Relaxed point defects in Ir4Ge6Te3Se3 (R-3)

Each is one defect in a periodic cell, named by the atoms that it adds and removes. Nearby atoms may have rearranged, and its site needn't be the most stable one. Unless it was free, the lattice is the bulk crystal's, which may come from another functional.

Se in place of one Ge atom (Ge23Ir16Se13Te12, charge -2), loosely relaxed in r2SCAN+rVV10:
64
Lattice="-6.1884 -10.7185 0 -12.3767 0 0 0 -7.1457 -10.2436" pbc="T T T"
Se -11.066 -12.557 -10.218
Se -7.476 -12.447 -10.237
Se -7.051 -8.754 -10.207
Se -14.646 -14.058 -10.069
Se -4.133 -10.968 -10.098
Te -15.479 -17.121 -9.189
Te -8.384 -15.582 -9.184
Te -13.314 -10.259 -9.223
Ir -12.395 -14.304 -8.889
Ir -6.157 -14.225 -8.924
Ir -9.261 -9.006 -8.896
Ir -3.185 -8.918 -8.867
Ge -4.148 -12.931 -8.595
Ge -9.098 -11.373 -8.588
Ge -5.315 -7.88 -8.579
Ge -17.53 -16.093 -7.778
Ge -11.405 -8.953 -7.782
Ge -2.039 -7.136 -7.75
Ge -10.339 -14.295 -7.613
Ge -13.411 -12.532 -7.601
Ge -7.245 -5.345 -7.611
Ge -7.061 -13.504 -6.82
Ge -3.29 -10.073 -6.77
Ge -8.238 -8.525 -6.761
Ir -9.208 -12.498 -6.464
Ir -6.249 -7.215 -6.462
Ir -12.365 -7.146 -6.468
Ir -15.511 -12.429 -6.443
Te -11.502 -11.265 -6.175
Te -4.024 -5.85 -6.177
Te -9.293 -4.319 -6.169
Se -0.831 -5.076 -5.301
Se -5.369 -12.629 -5.221
Se -8.33 -10.46 -5.138
Se -4.91 -8.989 -5.141
Se -13.631 -8.87 -5.097
Se -10.236 -7.417 -5.106
Te -14.563 -12.021 -4.055
Te -7.01 -6.58 -4.033
Te -3.062 -2.848 -4.043
Ir -2.941 -5.448 -3.883
Ir -12.321 -10.666 -3.761
Ir -6.196 -10.7 -3.812
Ir -9.338 -5.402 -3.774
Ge -10.345 -9.346 -3.47
Ge -15.269 -7.82 -3.484
Ge -11.557 -4.539 -3.442
Ge -4.995 -5.31 -2.559
Ge -8.223 -3.589 -2.628
Ge -5.137 -1.823 -2.595
Ge -16.519 -10.73 -2.517
Ge -7.206 -8.934 -2.501
Ge -0.978 -1.789 -2.51
Se -13.476 -5.674 -2.204
Ge -13.265 -9.95 -1.662
Ge -9.455 -6.501 -1.632
Ir -15.411 -8.947 -1.34
Ir -9.325 -8.873 -1.34
Ir -12.318 -3.603 -1.347
Ir -6.191 -3.579 -1.305
Te -5.295 -7.673 -1.068
Te -10.185 -2.268 -1.064
Te -3.057 -0.771 -1.043
Se -11.545 -9.104 -0.025

Se in place of one Ge atom (Ge23Ir16Se13Te12, charge +1, atomic moments summing to 0.7 μB), relaxed in r2SCAN+rVV10:
64
Lattice="-6.1884 -10.7185 0 -12.3767 0 0 0 -7.1457 -10.2436" pbc="T T T"
Se -7.469 -12.446 -10.217
Se -4.06 -10.945 -10.174
Se -7.028 -8.744 -10.217
Te -15.49 -17.122 -9.207
Te -8.375 -15.542 -9.212
Te -13.24 -10.193 -9.194
Ir -12.385 -14.291 -8.959
Ir -6.147 -14.246 -8.888
Ir -9.231 -9.005 -8.911
Ir -3.139 -8.92 -8.902
Ge -4.182 -12.896 -8.58
Ge -9.082 -11.369 -8.595
Ge -5.3 -7.864 -8.599
Ge -17.486 -16.095 -7.726
Ge -11.335 -8.942 -7.747
Se -2.069 -7.069 -7.736
Ge -7.239 -5.346 -7.662
Ge -10.38 -14.255 -7.612
Ge -13.396 -12.526 -7.642
Ge -7.074 -13.554 -6.772
Ge -3.263 -10.071 -6.76
Ge -8.19 -8.556 -6.795
Ir -9.203 -12.495 -6.473
Ir -15.505 -12.445 -6.471
Ir -12.353 -7.167 -6.452
Ir -6.244 -7.21 -6.479
Te -11.497 -11.255 -6.187
Te -9.249 -4.328 -6.171
Te -4.219 -5.652 -6.059
Se -5.332 -12.695 -5.16
Se -8.314 -10.461 -5.154
Se -4.898 -8.984 -5.162
Se -13.657 -8.885 -5.103
Se -10.262 -7.402 -5.105
Se -13.236 -5.175 -5.103
Te -9.284 -13.526 -4.059
Te -14.552 -12.026 -4.072
Te -7.082 -6.643 -4.045
Ir -12.333 -10.66 -3.778
Ir -6.175 -10.716 -3.83
Ir -9.362 -5.371 -3.774
Ir -3.059 -5.42 -3.766
Ge -10.359 -9.34 -3.465
Ge -15.288 -7.795 -3.484
Ge -11.49 -4.314 -3.479
Ge -11.349 -12.536 -2.62
Ge -5.171 -5.353 -2.592
Ge -8.224 -3.578 -2.615
Ge -16.51 -10.736 -2.522
Ge -7.195 -8.967 -2.502
Ge -1.007 -1.766 -2.522
Ge -13.264 -9.983 -1.666
Ge -9.481 -6.507 -1.652
Ge -14.361 -4.978 -1.666
Ir -15.395 -8.936 -1.363
Ir -12.407 -3.64 -1.357
Ir -9.307 -8.892 -1.327
Ir -6.181 -3.573 -1.294
Te -5.307 -7.693 -1.058
Te -10.177 -2.286 -1.068
Te -3.066 -0.773 -1.077
Se -14.512 -6.89 -0.05
Se -11.53 -9.131 -0.029
Se -11.092 -5.428 -0.033

Se in place of one Ge atom (Ge23Ir16Se13Te12, charge -1, atomic moments summing to 0.7 μB), loosely relaxed in r2SCAN+rVV10:
64
Lattice="-6.1884 -10.7185 0 -12.3767 0 0 0 -7.1457 -10.2436" pbc="T T T"
Se -14.576 -14.076 -10.164
Se -11.053 -12.564 -10.238
Se -7.477 -12.452 -10.233
Se -7.047 -8.748 -10.208
Se -4.145 -10.956 -10.091
Te -15.484 -17.124 -9.194
Te -8.376 -15.586 -9.188
Te -13.294 -10.245 -9.229
Ir -12.379 -14.307 -8.924
Ir -6.152 -14.228 -8.907
Ir -9.252 -9.01 -8.891
Ir -3.169 -8.916 -8.869
Ge -4.211 -12.856 -8.57
Ge -9.09 -11.379 -8.583
Ge -5.303 -7.881 -8.581
Ge -17.525 -16.098 -7.759
Ge -11.388 -8.951 -7.769
Ge -2.025 -7.134 -7.747
Ge -10.333 -14.302 -7.62
Ge -13.404 -12.537 -7.627
Ge -7.223 -5.355 -7.634
Ge -7.075 -13.55 -6.795
Ge -3.261 -10.068 -6.763
Ge -8.223 -8.531 -6.762
Ir -9.205 -12.511 -6.458
Ir -15.505 -12.438 -6.452
Ir -6.237 -7.217 -6.464
Ir -12.359 -7.153 -6.449
Te -11.502 -11.27 -6.183
Te -4.014 -5.852 -6.18
Te -9.261 -4.326 -6.191
Se -5.344 -12.672 -5.177
Se -13.192 -5.137 -5.198
Se -8.323 -10.47 -5.144
Se -4.909 -9.004 -5.144
Se -13.638 -8.879 -5.103
Se -10.231 -7.413 -5.098
Te -14.556 -12.021 -4.059
Te -7.021 -6.598 -4.039
Te -3.081 -2.853 -4.038
Ir -2.999 -5.454 -3.853
Ir -12.321 -10.668 -3.768
Ir -6.189 -10.721 -3.811
Ir -9.332 -5.377 -3.788
Ge -10.345 -9.346 -3.471
Ge -15.311 -7.842 -3.51
Ge -11.455 -4.307 -3.524
Ge -5.058 -5.319 -2.569
Ge -8.215 -3.579 -2.63
Ge -5.144 -1.821 -2.595
Ge -16.521 -10.738 -2.509
Ge -7.2 -8.946 -2.504
Ge -1.012 -1.787 -2.506
Se -13.687 -5.585 -2.059
Ge -13.261 -9.965 -1.665
Ge -9.46 -6.501 -1.654
Ir -15.403 -8.948 -1.35
Ir -12.339 -3.628 -1.38
Ir -9.316 -8.876 -1.346
Ir -6.199 -3.577 -1.299
Te -5.296 -7.675 -1.062
Te -10.186 -2.273 -1.052
Te -3.063 -0.77 -1.042
Se -11.528 -9.119 -0.033

Se in place of one Ir atom (Ge24Ir15Se13Te12, charge +1), loosely relaxed in r2SCAN+rVV10:
64
Lattice="-6.1884 -10.7185 0 -12.3767 0 0 0 -7.1457 -10.2436" pbc="T T T"
Se -7.467 -12.435 -10.225
Se -4.061 -10.975 -10.225
Se -7.038 -8.75 -10.212
Te -15.442 -17.134 -9.207
Te -8.388 -15.519 -9.197
Te -13.303 -10.218 -9.199
Ir -12.38 -14.29 -8.941
Ir -6.149 -14.184 -8.892
Ir -9.211 -9.019 -8.897
Ir -3.207 -8.955 -8.899
Ge -4.182 -12.863 -8.585
Ge -9.058 -11.384 -8.59
Ge -5.333 -7.907 -8.588
Ge -17.348 -15.932 -7.819
Ge -11.311 -9.15 -7.832
Ge -2.282 -7.073 -7.82
Ge -10.347 -14.274 -7.634
Ge -13.418 -12.541 -7.637
Ge -7.19 -5.347 -7.643
Se -12.379 -7.149 -6.796
Ge -7.084 -13.553 -6.731
Ge -3.297 -10.076 -6.73
Ge -8.193 -8.535 -6.732
Ir -15.518 -12.456 -6.459
Ir -9.224 -12.492 -6.464
Ir -6.211 -7.205 -6.464
Te -11.521 -11.271 -6.159
Te -4.012 -5.815 -6.153
Te -9.224 -4.327 -6.153
Se -5.323 -12.679 -5.14
Se -8.313 -10.486 -5.147
Se -13.849 -9.017 -5.073
Se -4.935 -8.986 -5.145
Se -10.016 -7.466 -5.059
Se -0.877 -4.979 -5.058
Te -9.322 -13.516 -4.049
Te -14.573 -12.03 -4.049
Te -7.043 -6.61 -4.042
Ir -12.351 -10.664 -3.766
Ir -6.188 -10.715 -3.813
Ir -9.338 -5.367 -3.764
Ir -3.05 -5.398 -3.772
Ge -10.348 -9.347 -3.463
Ge -15.293 -7.795 -3.471
Ge -11.484 -4.298 -3.463
Ge -11.349 -12.522 -2.603
Ge -5.161 -5.333 -2.6
Ge -8.235 -3.562 -2.595
Ge -16.52 -10.718 -2.504
Ge -7.211 -8.956 -2.497
Ge -1.021 -1.766 -2.504
Ge -13.268 -9.963 -1.661
Ge -9.486 -6.506 -1.658
Ge -14.376 -4.965 -1.661
Ir -15.402 -8.919 -1.343
Ir -9.322 -8.876 -1.334
Ir -12.41 -3.634 -1.337
Ir -6.187 -3.566 -1.294
Te -5.315 -7.665 -1.06
Te -10.185 -2.275 -1.051
Te -3.076 -0.76 -1.055
Se -11.531 -9.123 -0.033
Se -14.513 -6.881 -0.037
Se -11.085 -5.422 -0.026

Se in place of one Ir atom (Ge24Ir15Se13Te12, charge +3), relaxed in r2SCAN+rVV10:
64
Lattice="-6.1884 -10.7185 0 -12.3767 0 0 0 -7.1457 -10.2436" pbc="T T T"
Se -7.463 -12.437 -10.225
Se -4.063 -10.96 -10.215
Se -7.038 -8.751 -10.219
Te -15.438 -17.137 -9.209
Te -8.394 -15.511 -9.2
Te -13.307 -10.234 -9.199
Ir -12.38 -14.295 -8.937
Ir -6.153 -14.192 -8.903
Ir -9.21 -9.022 -8.91
Ir -3.194 -8.948 -8.902
Ge -4.171 -12.872 -8.594
Ge -9.072 -11.396 -8.598
Ge -5.332 -7.886 -8.6
Ge -11.31 -9.178 -7.851
Ge -17.331 -15.924 -7.838
Ge -2.296 -7.05 -7.837
Ge -10.35 -14.273 -7.621
Ge -13.422 -12.552 -7.632
Ge -7.19 -5.35 -7.633
Ge -3.315 -10.08 -6.752
Ge -8.17 -8.558 -6.767
Se -12.362 -7.163 -6.824
Ge -7.08 -13.543 -6.745
Ir -15.526 -12.452 -6.462
Ir -9.222 -12.489 -6.458
Ir -6.213 -7.214 -6.46
Te -11.518 -11.274 -6.156
Te -9.234 -4.323 -6.151
Te -4.014 -5.823 -6.146
Se -5.33 -12.672 -5.142
Se -8.316 -10.478 -5.144
Se -4.921 -8.989 -5.138
Se -13.806 -9.006 -5.027
Se -10.048 -7.434 -5.017
Se -0.885 -4.988 -5.043
Te -14.576 -12.006 -4.065
Te -9.311 -13.52 -4.048
Te -7.063 -6.631 -4.044
Ir -6.187 -10.715 -3.814
Ir -12.343 -10.648 -3.768
Ir -9.365 -5.365 -3.769
Ir -3.048 -5.406 -3.773
Ge -10.309 -9.355 -3.478
Ge -15.304 -7.811 -3.469
Ge -11.503 -4.233 -3.491
Ge -11.357 -12.527 -2.608
Ge -5.163 -5.326 -2.603
Ge -8.228 -3.572 -2.598
Ge -16.519 -10.722 -2.504
Ge -7.206 -8.963 -2.49
Ge -1.027 -1.761 -2.503
Ge -13.262 -9.988 -1.636
Ge -9.459 -6.482 -1.619
Ge -14.399 -4.957 -1.637
Ir -15.402 -8.926 -1.332
Ir -9.318 -8.876 -1.323
Ir -12.414 -3.634 -1.332
Ir -6.186 -3.569 -1.295
Te -5.312 -7.663 -1.069
Te -10.174 -2.287 -1.065
Te -3.091 -0.765 -1.067
Se -11.523 -9.131 -0.018
Se -14.523 -6.887 -0.024
Se -11.087 -5.413 -0.012

Se in place of one Ir atom (Ge24Ir15Se13Te12, charge -1), relaxed in r2SCAN+rVV10:
64
Lattice="-6.1884 -10.7185 0 -12.3767 0 0 0 -7.1457 -10.2436" pbc="T T T"
Se -7.477 -12.433 -10.213
Se -4.059 -10.997 -10.212
Se -7.028 -8.741 -10.205
Te -8.374 -15.511 -9.192
Te -13.326 -10.235 -9.194
Te -9.238 -6.423 -9.197
Ir -12.376 -14.285 -8.936
Ir -6.13 -14.157 -8.875
Ir -9.19 -9.043 -8.889
Ir -3.236 -8.957 -8.892
Ge -9.027 -11.391 -8.551
Ge -4.175 -12.843 -8.544
Ge -5.353 -7.926 -8.547
Ge -17.284 -15.872 -7.784
Ge -11.294 -9.229 -7.83
Ge -2.36 -7.05 -7.803
Ge -10.349 -14.285 -7.62
Ge -13.403 -12.537 -7.615
Ge -7.191 -5.339 -7.628
Se -12.375 -7.149 -7.277
Ge -7.067 -13.609 -6.688
Ge -3.249 -10.033 -6.687
Ge -8.252 -8.521 -6.69
Ir -9.195 -12.528 -6.439
Ir -15.497 -12.409 -6.429
Ir -6.253 -7.216 -6.437
Te -11.518 -11.361 -6.111
Te -4.109 -5.759 -6.096
Te -9.112 -4.27 -6.098
Se -5.311 -12.676 -5.118
Se -8.312 -10.495 -5.127
Se -4.937 -8.978 -5.112
Se -13.767 -8.934 -5.048
Se -10.133 -7.438 -5.045
Se -13.228 -5.092 -5.037
Te -14.579 -12.001 -4.013
Te -7.065 -6.628 -4.012
Te -3.11 -2.811 -4.021
Ir -6.188 -10.718 -3.781
Ir -12.356 -10.667 -3.741
Ir -9.34 -5.365 -3.739
Ir -3.053 -5.403 -3.742
Ge -10.353 -9.327 -3.465
Ge -15.29 -7.807 -3.472
Ge -11.498 -4.304 -3.47
Ge -5.172 -5.348 -2.588
Ge -8.241 -3.554 -2.581
Ge -5.155 -1.807 -2.589
Ge -16.522 -10.712 -2.473
Ge -7.218 -8.956 -2.472
Ge -1.02 -1.772 -2.481
Ge -14.368 -4.977 -1.65
Ge -13.263 -9.951 -1.648
Ge -9.506 -6.511 -1.649
Ir -15.393 -8.913 -1.331
Ir -9.336 -8.874 -1.325
Ir -12.408 -3.645 -1.332
Ir -6.188 -3.571 -1.284
Te -5.31 -7.668 -1.034
Te -10.187 -2.279 -1.033
Te -3.083 -0.761 -1.039
Se -11.533 -9.119 -0.022
Se -14.502 -6.876 -0.024
Se -11.086 -5.425 -0.011

Se in place of one Ir atom (Ge24Ir15Se13Te12, charge -3), loosely relaxed in r2SCAN+rVV10:
64
Lattice="-6.1884 -10.7185 0 -12.3767 0 0 0 -7.1457 -10.2436" pbc="T T T"
Se -11.502 -16.355 -10.188
Se -11.071 -12.587 -10.223
Se -7.483 -12.534 -10.236
Se -4.075 -11.032 -10.23
Se -7.027 -8.885 -10.202
Te -9.252 -6.466 -9.257
Te -8.349 -15.619 -9.201
Te -13.246 -10.219 -9.174
Ir -6.106 -14.289 -8.952
Ir -12.366 -14.327 -8.917
Ir -9.25 -9.072 -8.942
Ir -3.174 -8.982 -8.943
Ge -4.117 -12.986 -8.631
Ge -9.162 -11.45 -8.635
Ge -5.302 -7.946 -8.621
Ge -17.487 -16.14 -7.791
Ge -2.054 -7.186 -7.79
Ge -11.338 -8.965 -7.738
Ge -10.334 -14.361 -7.609
Ge -13.323 -12.525 -7.572
Ge -7.235 -5.382 -7.632
Ge -7.045 -13.559 -6.833
Ge -3.309 -10.092 -6.8
Ge -8.16 -8.675 -6.834
Ir -9.213 -12.559 -6.518
Ir -15.478 -12.476 -6.501
Ir -6.247 -7.272 -6.515
Ir -12.386 -7.149 -6.514
Te -4.006 -5.93 -6.187
Te -9.268 -4.365 -6.172
Te -11.458 -11.216 -6.045
Se -5.33 -12.692 -5.266
Se -8.247 -10.543 -5.281
Se -13.774 -8.886 -5.317
Se -4.932 -9.058 -5.216
Se -0.873 -5.126 -5.212
Se -10.265 -7.501 -5.128
Te -9.349 -13.523 -4.076
Te -14.485 -12.01 -4.109
Te -7.064 -6.696 -4.096
Ir -6.177 -10.775 -3.877
Ir -9.336 -5.454 -3.791
Ir -3.065 -5.403 -3.805
Ge -14.88 -7.721 -3.433
Ge -11.592 -4.751 -3.34
Ge -10.982 -8.925 -3.141
Ge -5.167 -5.403 -2.658
Ge -8.247 -3.598 -2.678
Ge -16.469 -10.78 -2.616
Ge -7.267 -9.051 -2.562
Se -12.471 -7.081 -2.564
Ge -0.998 -1.838 -2.583
Ge -5.3 -1.773 -2.522
Ge -13.067 -10.054 -1.82
Ge -9.428 -6.533 -1.623
Ge -14.445 -4.957 -1.633
Ir -15.306 -9.025 -1.425
Ir -9.345 -8.909 -1.313
Ir -12.435 -3.674 -1.334
Ir -6.202 -3.683 -1.32
Te -5.252 -7.781 -1.132
Te -10.196 -2.327 -1.118
Te -3.044 -0.808 -1.108
Se -14.527 -6.926 -0.002

Se in place of one Ir atom (Ge24Ir15Se13Te12, charge -5), loosely relaxed in r2SCAN+rVV10:
64
Lattice="-6.1884 -10.7185 0 -12.3767 0 0 0 -7.1457 -10.2436" pbc="T T T"
Se -11.536 -16.349 -10.181
Se -14.542 -14.056 -10.242
Se -11.035 -12.587 -10.24
Se -7.025 -8.855 -10.16
Se -7.452 -12.473 -10.13
Se -4.112 -10.994 -10.134
Te -15.422 -17.168 -9.261
Te -8.381 -15.557 -9.238
Te -13.277 -10.251 -9.226
Ir -12.371 -14.312 -8.914
Ir -6.111 -14.268 -8.887
Ir -9.25 -9.055 -8.885
Ir -3.168 -8.952 -8.883
Ge -4.19 -12.88 -8.573
Ge -9.043 -11.422 -8.577
Ge -5.328 -7.948 -8.591
Ge -17.482 -16.147 -7.796
Ge -11.37 -8.995 -7.754
Ge -2.048 -7.12 -7.797
Ge -10.337 -14.317 -7.622
Ge -13.334 -12.517 -7.601
Ge -7.21 -5.381 -7.646
Ge -7.087 -13.64 -6.773
Ge -3.218 -10.068 -6.748
Ge -8.253 -8.561 -6.739
Ir -9.206 -12.552 -6.474
Ir -15.478 -12.463 -6.46
Ir -12.381 -7.155 -6.515
Ir -6.248 -7.249 -6.465
Te -4.024 -5.88 -6.205
Te -9.223 -4.346 -6.218
Te -11.498 -11.256 -6.109
Se -13.762 -8.885 -5.267
Se -5.316 -12.716 -5.178
Se -8.249 -10.531 -5.211
Se -10.2 -7.49 -5.167
Se -13.227 -5.157 -5.195
Se -4.925 -9.038 -5.149
Te -14.451 -12.056 -4.043
Te -7.077 -6.655 -4.038
Te -3.141 -2.855 -4.021
Ir -9.361 -5.398 -3.857
Ir -6.159 -10.775 -3.813
Ir -3.047 -5.475 -3.834
Ge -15.312 -7.86 -3.583
Ge -11.452 -4.286 -3.541
Ge -10.649 -9.598 -3.441
Ge -11.453 -12.484 -2.561
Se -12.402 -7.202 -2.616
Ge -5.116 -5.366 -2.589
Ge -8.232 -3.635 -2.628
Ge -16.456 -10.792 -2.542
Ge -7.298 -9.021 -2.544
Ge -1.021 -1.823 -2.52
Ge -13.077 -9.65 -1.931
Ge -9.998 -6.734 -1.93
Ge -14.016 -5.343 -1.869
Ir -15.393 -8.955 -1.414
Ir -9.399 -8.983 -1.374
Ir -12.363 -3.665 -1.382
Ir -6.188 -3.646 -1.291
Te -5.333 -7.741 -1.075
Te -10.152 -2.312 -1.053
Te -3.043 -0.831 -1.045

Se in place of one Ir atom (Ge24Ir15Se13Te12, charge +2, atomic moments summing to 0.7 μB), relaxed in r2SCAN+rVV10:
64
Lattice="-6.1884 -10.7185 0 -12.3767 0 0 0 -7.1457 -10.2436" pbc="T T T"
Se -7.467 -12.438 -10.226
Se -4.06 -10.967 -10.219
Se -7.038 -8.75 -10.215
Te -15.439 -17.134 -9.208
Te -8.391 -15.516 -9.2
Te -13.304 -10.226 -9.201
Ir -12.38 -14.291 -8.938
Ir -6.152 -14.189 -8.898
Ir -9.212 -9.019 -8.904
Ir -3.199 -8.951 -8.899
Ge -4.177 -12.867 -8.589
Ge -9.065 -11.39 -8.596
Ge -5.332 -7.894 -8.596
Ge -17.339 -15.927 -7.829
Ge -11.311 -9.167 -7.843
Ge -2.29 -7.058 -7.828
Ge -10.348 -14.274 -7.628
Ge -13.421 -12.544 -7.634
Ge -7.189 -5.347 -7.638
Ge -8.181 -8.548 -6.752
Se -12.37 -7.156 -6.815
Ge -7.082 -13.549 -6.738
Ge -3.306 -10.077 -6.74
Ir -15.523 -12.453 -6.459
Ir -9.223 -12.49 -6.462
Ir -6.212 -7.21 -6.464
Te -11.52 -11.272 -6.158
Te -9.229 -4.326 -6.153
Te -4.014 -5.819 -6.146
Se -5.328 -12.678 -5.138
Se -8.317 -10.481 -5.143
Se -4.927 -8.987 -5.14
Se -0.88 -4.988 -5.052
Se -13.823 -9.011 -5.047
Se -10.038 -7.449 -5.034
Te -9.317 -13.52 -4.051
Te -14.577 -12.018 -4.053
Te -7.051 -6.618 -4.044
Ir -12.347 -10.661 -3.766
Ir -6.189 -10.715 -3.813
Ir -9.35 -5.365 -3.768
Ir -3.048 -5.403 -3.771
Ge -10.333 -9.352 -3.469
Ge -15.297 -7.803 -3.47
Ge -11.492 -4.268 -3.476
Ge -11.353 -12.527 -2.604
Ge -5.161 -5.329 -2.602
Ge -8.23 -3.568 -2.597
Ge -16.522 -10.719 -2.503
Ge -7.209 -8.958 -2.494
Ge -1.025 -1.764 -2.502
Ge -14.383 -4.962 -1.651
Ge -13.265 -9.975 -1.649
Ge -9.474 -6.495 -1.64
Ir -15.402 -8.922 -1.337
Ir -9.32 -8.876 -1.329
Ir -12.409 -3.633 -1.335
Ir -6.187 -3.568 -1.291
Te -5.313 -7.663 -1.066
Te -10.177 -2.281 -1.06
Te -3.083 -0.761 -1.061
Se -11.529 -9.125 -0.026
Se -14.516 -6.884 -0.03
Se -11.086 -5.419 -0.019

Se in place of one Ir atom (Ge24Ir15Se13Te12, charge -2, atomic moments summing to 0.7 μB), loosely relaxed in r2SCAN+rVV10:
64
Lattice="-6.1884 -10.7185 0 -12.3767 0 0 0 -7.1457 -10.2436" pbc="T T T"
Se -11.499 -16.342 -10.167
Se -14.536 -14.064 -10.233
Se -11.072 -12.589 -10.227
Se -4.081 -11.026 -10.233
Se -7.031 -8.838 -10.239
Te -8.349 -15.622 -9.205
Te -13.249 -10.213 -9.182
Te -9.278 -6.454 -9.235
Ir -6.114 -14.281 -8.953
Ir -9.244 -9.059 -8.955
Ir -3.181 -8.978 -8.954
Ir -12.37 -14.321 -8.912
Ge -4.123 -12.978 -8.621
Ge -9.157 -11.438 -8.646
Ge -5.297 -7.922 -8.623
Ge -17.509 -16.134 -7.777
Ge -2.051 -7.19 -7.79
Ge -11.335 -8.97 -7.746
Ge -10.334 -14.356 -7.61
Ge -13.322 -12.52 -7.571
Ge -7.242 -5.373 -7.622
Ge -7.031 -13.548 -6.835
Ge -3.303 -10.084 -6.799
Ge -8.157 -8.671 -6.841
Ir -9.198 -12.556 -6.528
Ir -15.474 -12.462 -6.494
Ir -6.247 -7.266 -6.517
Ir -12.382 -7.167 -6.499
Te -4.003 -5.927 -6.191
Te -9.28 -4.356 -6.171
Te -11.444 -11.223 -6.059
Se -5.321 -12.695 -5.252
Se -8.243 -10.539 -5.282
Se -13.756 -8.911 -5.289
Se -4.933 -9.061 -5.227
Se -13.247 -5.145 -5.199
Se -10.254 -7.498 -5.15
Te -9.307 -13.546 -4.11
Te -14.471 -12.007 -4.097
Te -7.066 -6.701 -4.098
Ir -6.172 -10.773 -3.878
Ir -9.339 -5.46 -3.795
Ir -3.065 -5.413 -3.804
Ge -14.884 -7.728 -3.411
Ge -11.591 -4.76 -3.341
Ge -10.958 -8.939 -3.172
Ge -5.173 -5.411 -2.659
Ge -8.266 -3.597 -2.683
Ge -16.474 -10.767 -2.605
Ge -7.268 -9.049 -2.567
Se -12.47 -7.137 -2.557
Ge -5.213 -1.843 -2.599
Ge -0.985 -1.839 -2.586
Ge -13.14 -10.075 -1.674
Ge -9.428 -6.536 -1.623
Ge -14.452 -4.961 -1.63
Ir -15.334 -9.01 -1.396
Ir -9.35 -8.923 -1.312
Ir -12.437 -3.688 -1.335
Ir -6.214 -3.657 -1.346
Te -5.272 -7.769 -1.132
Te -10.206 -2.326 -1.125
Te -3.064 -0.802 -1.124
Se -7.473 -5.373 -0.005

Se in place of one Ir atom (Ge24Ir15Se13Te12, charge -4, atomic moments summing to 0.7 μB), loosely relaxed in r2SCAN+rVV10:
64
Lattice="-6.1884 -10.7185 0 -12.3767 0 0 0 -7.1457 -10.2436" pbc="T T T"
Se -11.526 -16.354 -10.199
Se -11.035 -12.58 -10.231
Se -7.017 -8.86 -10.162
Se -7.454 -12.479 -10.133
Se -4.108 -11.009 -10.133
Te -15.419 -17.171 -9.272
Te -8.383 -15.565 -9.244
Te -13.272 -10.258 -9.215
Ir -12.365 -14.315 -8.922
Ir -6.116 -14.271 -8.889
Ir -9.245 -9.056 -8.891
Ir -3.17 -8.968 -8.882
Ge -4.194 -12.886 -8.562
Ge -9.043 -11.423 -8.576
Ge -5.334 -7.987 -8.58
Ge -17.478 -16.15 -7.804
Ge -11.367 -8.981 -7.767
Ge -2.055 -7.129 -7.804
Ge -7.21 -5.388 -7.655
Ge -10.338 -14.313 -7.619
Ge -13.343 -12.527 -7.595
Ge -7.085 -13.639 -6.772
Ge -3.223 -10.077 -6.746
Ge -8.253 -8.571 -6.742
Ir -9.205 -12.548 -6.465
Ir -6.251 -7.255 -6.467
Ir -12.387 -7.153 -6.522
Ir -15.475 -12.47 -6.448
Te -4.025 -5.882 -6.214
Te -9.222 -4.356 -6.215
Te -11.484 -11.229 -6.088
Se -13.771 -8.874 -5.273
Se -5.315 -12.72 -5.175
Se -8.268 -10.537 -5.197
Se -4.933 -9.042 -5.156
Se -10.233 -7.502 -5.159
Se -13.233 -5.156 -5.201
Te -14.428 -12.039 -4.046
Te -7.08 -6.666 -4.037
Te -3.135 -2.858 -4.017
Ir -9.368 -5.414 -3.851
Ir -6.167 -10.777 -3.819
Ir -3.052 -5.472 -3.841
Ge -15.334 -7.855 -3.602
Ge -11.46 -4.295 -3.538
Ge -10.674 -9.545 -3.414
Ge -16.457 -10.795 -2.551
Se -12.389 -7.158 -2.62
Ge -5.119 -5.369 -2.597
Ge -8.222 -3.646 -2.631
Ge -5.243 -1.784 -2.551
Ge -7.28 -9.025 -2.534
Ge -1.016 -1.826 -2.519
Ge -13.066 -9.544 -1.964
Ge -9.975 -6.719 -1.895
Ge -14.046 -5.317 -1.858
Ir -15.392 -8.953 -1.433
Ir -9.39 -8.988 -1.369
Ir -12.363 -3.667 -1.375
Ir -6.182 -3.657 -1.289
Te -5.321 -7.743 -1.073
Te -10.148 -2.316 -1.061
Te -3.034 -0.842 -1.037
Se -14.541 -6.91 -0.003
